Relaxed structures: F-43m InSb(110) on Fm-3m HgF2(110)

2 cells of InSb(110) on 3 of HgF2(110), with [001] along [1-1-2]; the film is strained by +4.0% and +4.0% in the plane and −2.5% along its normal. The learned potential PET-MAD placed the film on the substrate, for up to three pairs of terminations. DFT then relaxed up to 6 Å on each side of the interface, with the rest of the substrate held and the rest of the film rigid, and the same atoms of each slab alone.

The interface (72 F, 36 Hg, 20 In and 20 Sb atoms), relaxed in r2SCAN+rVV10:
148
Lattice="3.9174 5.54 0 -7.8347 5.54 0 0 0 57.6" pbc="T T F"
F 0.389 1.44 6.659
F -4.311 4.096 6.667
F -0.393 4.096 6.667
F -3.529 6.98 6.659
F 0.389 6.98 6.659
F -4.31 9.636 6.667
Hg -1.959 2.766 6.778
Hg -5.877 8.306 6.778
Hg -1.959 8.306 6.778
Hg -3.922 5.534 8.713
Hg -0.005 5.534 8.713
Hg 3.913 5.534 8.713
F -1.769 1.333 8.786
F -2.151 4.19 8.792
F 1.766 4.19 8.792
F -5.686 6.873 8.786
F -1.769 6.873 8.786
F -2.151 9.73 8.792
F 0.07 1.396 10.743
Hg -1.957 2.77 10.747
Hg 1.96 2.77 10.747
F -3.988 4.145 10.745
F -0.071 4.145 10.745
F -3.847 6.936 10.743
F 0.07 6.936 10.743
Hg -1.957 8.31 10.747
F -3.988 9.685 10.745
Hg 0 0 12.697
F -1.959 1.385 12.697
F -5.876 4.155 12.697
F -1.959 4.155 12.697
F 1.959 4.155 12.697
Hg -3.917 5.54 12.697
Hg 0 5.54 12.697
F -5.876 6.925 12.697
F -1.959 6.925 12.697
F 0 1.385 14.655
Hg -1.959 2.77 14.655
Hg 1.959 2.77 14.655
F -3.917 4.155 14.655
F 0 4.155 14.655
F -3.917 6.925 14.655
F 0 6.925 14.655
Hg -1.959 8.31 14.655
F -3.917 9.695 14.655
Hg 0 0 16.614
F -1.959 1.385 16.614
F -5.876 4.155 16.614
F -1.959 4.155 16.614
F 1.959 4.155 16.614
Hg -3.917 5.54 16.614
Hg 0 5.54 16.614
F -5.876 6.925 16.614
F -1.959 6.925 16.614
F 0 1.385 18.573
Hg -1.959 2.77 18.573
Hg 1.959 2.77 18.573
F -3.917 4.155 18.573
F 0 4.155 18.573
F -3.917 6.925 18.573
F 0 6.925 18.573
Hg -1.959 8.31 18.573
F -3.917 9.695 18.573
Hg 0 0 20.531
F -1.959 1.385 20.531
F -5.876 4.155 20.531
F -1.959 4.155 20.531
F 1.959 4.155 20.531
Hg -3.917 5.54 20.531
Hg 0 5.54 20.531
F -5.876 6.925 20.531
F -1.959 6.925 20.531
F 0 1.385 22.49
Hg -1.959 2.77 22.49
Hg 1.959 2.77 22.49
F -3.917 4.155 22.49
F 0 4.155 22.49
F -3.917 6.925 22.49
F 0 6.925 22.49
Hg -1.959 8.31 22.49
F -3.917 9.695 22.49
Hg -3.854 5.495 24.345
F -1.826 4.176 24.448
F 1.919 4.172 24.406
F -1.84 6.949 24.432
F -1.991 1.434 24.521
F -5.879 4.178 24.451
Hg 0.051 5.574 24.481
Hg 3.856 5.558 24.453
F -6.003 6.919 24.483
F -3.867 6.868 26.131
F -3.766 4.068 26.316
F -4.066 9.684 26.338
Hg 1.899 2.735 26.373
Hg -2.071 8.282 26.36
Hg -1.864 2.982 26.508
F -0.209 1.518 26.626
F 0.212 4.253 26.597
F -0.073 7 26.605
Hg -5.396 5.387 27.425
F -1.969 5.531 28.087
F -4.715 7.824 28.331
Hg 0.396 5.945 28.464
Hg -3.932 10.963 28.587
F -2.48 2.968 28.88
F -1.709 8.389 28.872
F 0.7 2.018 29.529
In -2.445 4.751 29.933
F -4.491 5.315 29.899
Sb 1.954 4.932 30.345
In -5.221 7.583 30.353
Sb -2.302 7.67 30.633
In -1.26 1.03 32.543
Sb -2.236 3.703 32.558
In -5.098 3.803 32.633
Sb -6.233 6.417 32.714
Sb 1.66 5.115 34.823
In -1.245 5.162 34.823
In -5.162 7.932 34.823
Sb -2.258 7.885 34.823
In -1.245 1.007 37.073
Sb -2.258 3.73 37.074
In -5.162 3.777 37.073
Sb -6.175 6.5 37.074
Sb 1.66 5.115 39.324
In -1.245 5.162 39.323
In -5.162 7.932 39.323
Sb -2.258 7.885 39.324
In -1.245 1.007 41.574
Sb -2.258 3.73 41.574
In -5.162 3.777 41.574
Sb -6.175 6.5 41.574
Sb 1.66 5.115 43.825
In -1.245 5.162 43.824
In -5.162 7.932 43.824
Sb -2.258 7.885 43.825
In -1.245 1.007 46.074
Sb -2.258 3.73 46.075
In -5.162 3.777 46.074
Sb -6.175 6.5 46.075
Sb 1.634 5.071 48.309
Sb -2.283 7.841 48.309
In -1.259 5.134 48.367
In -5.176 7.904 48.367
In -0.977 1.393 49.97
In -4.894 4.163 49.97
Sb -2.169 3.859 50.761
Sb -6.087 6.629 50.761

The strained slab of F-43m InSb(110) alone (20 In and 20 Sb atoms), relaxed in r2SCAN+rVV10:
40
Lattice="3.9174 5.54 0 -7.8347 5.54 0 0 0 34.56" pbc="T T F"
Sb 1.751 5.426 6.968
Sb -2.168 8.196 6.969
In -0.975 5.73 7.761
In -4.893 8.499 7.76
In -1.258 1.159 9.36
In -5.176 3.929 9.361
Sb -2.282 3.866 9.42
Sb -6.2 6.635 9.42
In -1.245 5.341 11.653
Sb 1.66 5.294 11.654
In -5.162 8.111 11.653
Sb -2.258 8.064 11.654
In -1.245 1.186 13.904
Sb -2.258 3.909 13.904
In -5.162 3.956 13.904
Sb -6.175 6.679 13.904
In -1.245 5.341 16.154
Sb 1.66 5.294 16.155
In -5.162 8.111 16.154
Sb -2.258 8.064 16.155
In -1.245 1.186 18.404
Sb -2.258 3.909 18.405
In -5.162 3.956 18.404
Sb -6.175 6.679 18.405
In -1.245 5.341 20.655
Sb 1.66 5.294 20.655
In -5.162 8.111 20.655
Sb -2.258 8.064 20.655
In -1.245 1.186 22.905
Sb -2.258 3.909 22.906
In -5.162 3.956 22.905
Sb -6.175 6.679 22.906
Sb 1.634 5.249 25.14
Sb -2.284 8.019 25.14
In -1.259 5.313 25.198
In -5.176 8.083 25.198
In -0.977 1.572 26.801
In -4.894 4.342 26.801
Sb -2.169 4.038 27.592
Sb -6.087 6.808 27.592
